Relaxed point defects in Se3In4Te (P3m1)

Each is one defect in a periodic cell, named by the atoms that it adds and removes. Nearby atoms may have rearranged, and its site needn't be the most stable one. Unless it was free, the lattice is the bulk crystal's, which may come from another functional.

Te in place of one Se atom (In28Se20Te8, charge -2), relaxed in r2SCAN+rVV10:
56
Lattice="8.2178 7.1168 0 -2.0544 10.6752 0 0 0 16.914" pbc="T T T"
Se 0.005 11.784 0.009
Se 4.064 11.789 0.008
In 6.179 10.62 1.143
In 2.034 3.507 1.164
In -0.014 6.912 1.164
In 4.089 7.067 1.208
In -2.036 10.583 1.23
In 4.122 14.174 1.196
In 2.021 10.57 1.275
In 0.034 7.264 3.938
In 6.164 10.769 3.919
In 0.016 0.026 4.017
In 2.046 3.628 3.953
In 4.091 7.169 3.992
In 2.04 10.733 4.046
In 4.15 14.296 3.974
Se -0.024 2.438 5.15
Se 2.05 5.962 5.199
Se 6.16 5.978 5.22
Se 4.137 9.548 5.194
Se 2.078 13.14 5.184
Se 6.2 13.096 5.173
Se 0.002 9.58 5.339
Te 0 11.675 7.908
Se 2.057 8.09 8.243
Se 6.159 15.144 8.203
Se 0.011 4.596 8.263
Se 4.079 4.574 8.281
Se 6.082 8.131 8.29
Se 4.162 11.685 8.269
In 2.085 10.479 9.434
In 6.13 17.532 9.392
In 0.018 6.924 9.514
In 6.223 10.495 9.517
In 4.086 14.057 9.483
In 2.024 3.317 9.586
In 4.057 6.893 9.551
In 0.063 0.259 12.12
In 2.015 10.864 12.193
In 4.111 14.39 12.239
In 2.032 3.899 12.314
In 0.045 7.229 12.296
In 4.044 7.234 12.312
In 6.207 10.768 12.285
Te 6.233 6.122 13.66
Te -0.02 9.655 13.694
Te 4.08 9.662 13.718
Te 2.048 13.21 13.725
Te 6.157 13.173 13.734
Te 0.047 2.506 13.811
Te 2.055 6.177 13.987
Se 0 4.571 16.706
Se 4.114 4.695 16.892
Se 6.165 8.219 16.91
Se 2.037 8.255 16.894
Se 6.167 15.368 16.881

Se in place of one In atom (In27Se22Te7, charge +1), loosely relaxed in r2SCAN+rVV10:
56
Lattice="8.2178 7.1168 0 -2.0544 10.6752 0 0 0 16.914" pbc="T T T"
Se -0.003 4.734 -0.001
Se 6.161 8.315 0.002
In 0.003 0.007 1.223
In 2.071 3.561 1.213
In -0.007 7.116 1.216
In 4.106 7.133 1.219
In 2.058 10.682 1.227
In 6.159 10.679 1.237
In 4.12 14.232 1.224
In 2.052 3.568 4.002
In -0.014 7.12 4.005
In 4.093 7.125 4.007
In 8.211 7.124 4.009
In 2.044 10.675 4.014
In 6.157 10.686 4.023
In 4.092 14.238 4.012
Se 0.005 2.38 5.221
Se 2.045 5.937 5.221
Se 6.155 5.94 5.217
Se -0.009 9.488 5.226
Se 4.106 9.49 5.229
Se 2.042 13.047 5.229
Se 6.154 13.063 5.232
Se 0.002 4.741 8.216
Se 4.114 4.729 8.198
Se 2.054 8.304 8.218
Se 4.122 11.859 8.192
Se 6.166 8.29 8.281
Se -0.037 11.828 8.286
Se 6.174 15.436 8.29
In 2.062 3.559 9.411
In 0.025 7.102 9.443
In 4.09 7.089 9.42
In 2.081 10.679 9.415
In 6.166 10.688 9.439
In 4.105 14.214 9.423
In 8.191 7.106 9.547
In 2.119 3.526 12.184
In 0.015 7.077 12.215
In 4.04 7.115 12.193
In 2.109 10.744 12.184
In 6.14 10.682 12.215
In 4.144 14.203 12.2
Se 8.185 7.132 12.439
Te 2.037 5.869 13.748
Te 6.122 5.94 13.721
Te 0.119 9.473 13.715
Te 4.105 9.466 13.711
Te 6.177 13.049 13.74
Te 0.027 2.461 13.767
Te 2.105 13.07 13.751
Se 4.128 4.762 16.902
Se 2.039 8.313 16.905
Se 0.002 11.863 16.908
Se 4.11 11.862 16.91
Se 6.159 15.428 16.904

Se in place of one In atom (In27Se22Te7, charge +3), relaxed in r2SCAN+rVV10:
56
Lattice="8.2178 7.1168 0 -2.0544 10.6752 0 0 0 16.914" pbc="T T T"
In 2.127 3.55 1.137
In 0.006 7.051 1.134
In 4.118 7.12 1.195
In 2.088 10.646 1.211
In -2.037 10.656 1.189
In 6.169 10.651 1.212
In 4.153 14.209 1.199
In -0.011 7.073 3.948
In 2.069 3.576 3.957
In 4.11 7.12 3.986
In 2.069 10.647 4
In 6.166 10.689 4.004
In 4.104 14.238 3.994
In 6.154 17.775 3.971
Se 0.03 2.371 5.152
Se 2.052 5.929 5.177
Se 6.161 5.932 5.205
Se -0.003 9.448 5.152
Se 4.136 9.477 5.219
Se 2.04 13.036 5.177
Se 6.165 13.062 5.209
Se 2.066 8.29 8.236
Se 4.156 11.865 8.232
Se -0.002 4.718 8.253
Se 4.096 4.723 8.266
Se 0.046 11.89 8.28
Se 6.174 15.362 8.294
Se 6.133 8.326 8.358
In -2.026 10.658 9.222
In 2.13 10.656 9.429
In 2.039 3.591 9.509
In 0.061 7.075 9.468
In 4.069 7.068 9.489
In 6.181 10.733 9.54
In 4.076 14.204 9.481
In -0.029 7.066 12.246
In 2.084 10.827 12.195
In 2.049 3.594 12.3
In 4.012 7.171 12.26
In 6.058 10.718 12.326
In 4.134 14.215 12.261
Se 8.144 7.196 12.393
Te -0.065 9.592 13.641
Te 2.025 5.96 13.842
Te 6.194 6.007 13.762
Te 3.992 9.506 13.802
Te 2.065 13.122 13.816
Te 6.16 13.083 13.845
Te -0.04 2.384 13.867
Se 0.018 4.635 16.813
Se 4.195 4.769 16.839
Se 2.04 8.284 16.867
Se 6.168 8.295 16.901
Se 0.042 11.832 16.902
Se 4.124 11.837 16.894
Se 6.184 15.4 16.868

Se in place of one In atom (In27Se22Te7, charge -1), loosely relaxed in r2SCAN+rVV10:
56
Lattice="8.2178 7.1168 0 -2.0544 10.6752 0 0 0 16.914" pbc="T T T"
Se 2.08 8.311 0.012
Se 6.158 8.294 0.004
Se 0.032 11.908 0.034
Se 6.152 15.444 0.007
In 0.017 0.025 1.209
In 2.075 3.619 1.218
In 0.015 7.16 1.244
In 2.081 10.681 1.22
In 6.196 10.695 1.177
In 4.113 14.251 1.223
In 4.112 7.139 1.261
In 0.01 0.032 3.995
In 2.069 3.61 4.01
In 4.102 7.139 4.038
In 0.007 7.158 4.031
In 2.055 10.708 3.999
In 6.168 10.688 3.963
In 4.117 14.24 4.005
Se 0.008 2.41 5.202
Se 6.181 5.941 5.218
Se 0.003 9.536 5.238
Se 4.113 9.532 5.209
Se 6.171 13.035 5.208
Se 2.062 13.075 5.227
Se 2.053 5.96 5.269
Se 5.959 8.33 8.034
Se 6.112 15.138 8.067
Se -0.06 11.805 8.209
Se 3.954 4.595 8.34
Se 1.904 8.255 8.286
Se -0.083 4.691 8.416
Se 4.004 11.661 8.389
In 5.944 17.592 8.875
In 4.016 7.061 9.389
In 4.037 14.094 9.411
In -0.086 7.088 9.639
In 6.125 10.519 9.634
In 1.883 10.574 9.632
In 1.901 3.394 9.652
Se 0.005 0.298 11.363
In 4.251 7.148 12.139
In 4.314 14.285 12.136
In 1.941 3.415 12.448
In 0.067 7.335 12.437
In 6.344 10.523 12.43
In 1.91 10.697 12.436
Te 6.774 6.251 13.143
Te 2.219 5.94 13.635
Te 4.101 9.454 13.712
Te 6.233 13.039 13.735
Te 2.246 13.218 13.712
Te 0.006 9.553 14.059
Te 0.056 2.413 14.17
Se 0.025 4.818 16.91
Se 4.138 4.788 16.908
Se 4.122 11.879 16.907

Se in place of one In atom (In27Se22Te7, charge -3), loosely relaxed in r2SCAN+rVV10:
56
Lattice="8.2178 7.1168 0 -2.0544 10.6752 0 0 0 16.914" pbc="T T T"
Se 6.141 8.308 0.01
Se 6.196 15.414 0.009
In 4.084 14.259 1.144
In 0.014 0.013 1.18
In 2.055 3.605 1.206
In 0.035 7.085 1.215
In 4.059 7.109 1.175
In 2.053 10.653 1.151
In 6.2 10.708 1.163
In 2.026 10.701 3.934
In 6.157 10.697 3.949
In 4.085 14.244 3.931
In 2.005 3.585 3.992
In 4.068 7.118 3.967
In 8.202 7.145 3.969
In 0.016 7.15 4.003
Se 4.079 9.526 5.148
Se -0.039 2.384 5.222
Se 6.145 5.933 5.168
Se -0.011 9.541 5.21
Se 2.049 13.066 5.171
Se 6.141 13.061 5.172
Se 2.051 5.944 5.261
Se 5.98 8.396 7.958
Se 6.139 15.317 8.12
Se 0.052 11.896 8.167
Se 2.021 8.307 8.277
Se 4.06 4.666 8.4
Se 0.007 4.758 8.361
Se 4.093 11.905 8.507
In 8.09 7.155 9.006
In 4.125 7.132 9.493
In 6.191 10.577 9.535
In -0.044 7.177 9.579
In 1.983 10.647 9.59
In 1.987 3.461 9.656
In 4.153 14.354 9.671
Se 7.561 7.227 11.419
In 4.709 7.048 12.224
In 6.441 10.323 12.295
In 0.058 7.272 12.375
In 1.932 10.58 12.372
In 1.955 3.413 12.458
In 4.32 14.477 12.458
Te 2.271 5.979 13.487
Te 6.289 12.885 13.634
Te 4.157 9.429 13.652
Te 2.196 13.035 13.677
Te -0.096 9.551 13.878
Te 0.084 2.343 14.156
Te 6.221 5.874 14.283
Se 0.015 4.762 16.825
Se 4.079 4.752 16.828
Se 2.039 8.298 16.829
Se 0.008 11.889 16.903
Se 4.114 11.863 16.876

Se in place of one In atom (In27Se22Te7, charge +2, atomic moments summing to 0.6 μB), relaxed in r2SCAN+rVV10:
56
Lattice="8.2178 7.1168 0 -2.0544 10.6752 0 0 0 16.914" pbc="T T T"
In 2.111 3.544 1.159
In 0.012 7.083 1.162
In 4.112 7.117 1.189
In -2.031 10.664 1.196
In 2.082 10.661 1.205
In 6.174 10.659 1.209
In 4.145 14.219 1.191
In 2.076 3.559 3.963
In 0.002 7.087 3.963
In 4.104 7.112 3.981
In -2.05 10.659 3.978
In 2.07 10.654 3.991
In 6.171 10.675 3.996
In 4.107 14.228 3.983
Se 0.029 2.367 5.171
Se 2.058 5.919 5.19
Se 6.164 5.927 5.192
Se 0.008 9.459 5.177
Se 4.131 9.474 5.212
Se 2.055 13.032 5.194
Se 6.169 13.052 5.2
Se -0.004 4.723 8.243
Se 2.061 8.301 8.233
Se 4.144 11.866 8.224
Se 4.094 4.724 8.261
Se -0.008 11.863 8.314
Se 6.167 15.398 8.302
Se 6.16 8.305 8.353
In -2.048 10.644 9.423
In 2.108 10.673 9.422
In 2.039 3.58 9.496
In 0.042 7.084 9.451
In 4.076 7.083 9.47
In 6.172 10.713 9.513
In 4.087 14.211 9.473
In -0.022 7.061 12.225
In 4.019 7.164 12.242
In 2.091 10.809 12.189
In 2.045 3.581 12.281
In 6.08 10.708 12.3
In 4.124 14.214 12.253
Se 8.15 7.179 12.397
Te -0.017 9.549 13.635
Te 2.027 5.95 13.815
Te 6.163 5.989 13.752
Te 4.017 9.5 13.781
Te 2.061 13.111 13.799
Te 6.161 13.078 13.814
Te -0.033 2.448 13.869
Se 0.02 4.683 16.85
Se 4.17 4.761 16.842
Se 2.046 8.299 16.863
Se 6.171 8.295 16.899
Se 0.03 11.839 16.882
Se 4.127 11.844 16.885
Se 6.183 15.412 16.87

Se in place of one In atom (In27Se22Te7, charge -2, atomic moments summing to 0.6 μB), loosely relaxed in r2SCAN+rVV10:
56
Lattice="8.2178 7.1168 0 -2.0544 10.6752 0 0 0 16.914" pbc="T T T"
Se 6.153 8.314 0.009
Se 0.013 11.883 0
Se 6.189 15.41 0.007
In 2.061 3.581 1.219
In 0.043 7.114 1.204
In 4.08 7.125 1.195
In -2.042 10.684 1.191
In 2.068 10.658 1.164
In 6.19 10.702 1.187
In 4.102 14.246 1.181
In 2.047 3.578 4.005
In 0.018 7.122 3.997
In 4.089 7.129 3.986
In 8.208 7.134 3.979
In 2.038 10.693 3.95
In 6.16 10.691 3.973
In 4.101 14.236 3.967
Se -0.011 2.383 5.21
Se 6.157 5.931 5.189
Se -0.005 9.508 5.197
Se 4.085 9.524 5.178
Se 2.063 13.051 5.196
Se 6.161 13.055 5.195
Se 2.062 5.943 5.251
Se 5.997 8.394 7.963
Se 0.041 11.891 8.162
Se 6.137 15.335 8.175
Se 0.013 4.77 8.344
Se 2.012 8.311 8.292
Se 4.072 4.662 8.364
Se 4.074 11.91 8.449
In 8.101 7.166 9.054
In 4.122 7.122 9.437
In 6.176 10.607 9.484
In 1.998 3.472 9.613
In -0.038 7.164 9.597
In 1.984 10.666 9.576
In 4.136 14.319 9.653
Se 7.574 7.365 11.5
In 4.619 7.048 12.174
In 6.345 10.434 12.247
In 1.981 3.409 12.403
In 0.058 7.258 12.391
In 1.927 10.604 12.356
In 4.28 14.408 12.447
Te 2.228 5.938 13.548
Te 4.134 9.418 13.623
Te 6.279 12.905 13.697
Te 2.172 13.036 13.727
Te -0.077 9.553 13.877
Te 0.03 2.219 13.969
Te 6.246 5.918 14.159
Se 2.06 8.3 16.836
Se 0.023 4.758 16.871
Se 4.093 4.751 16.884
Se 4.122 11.866 16.881
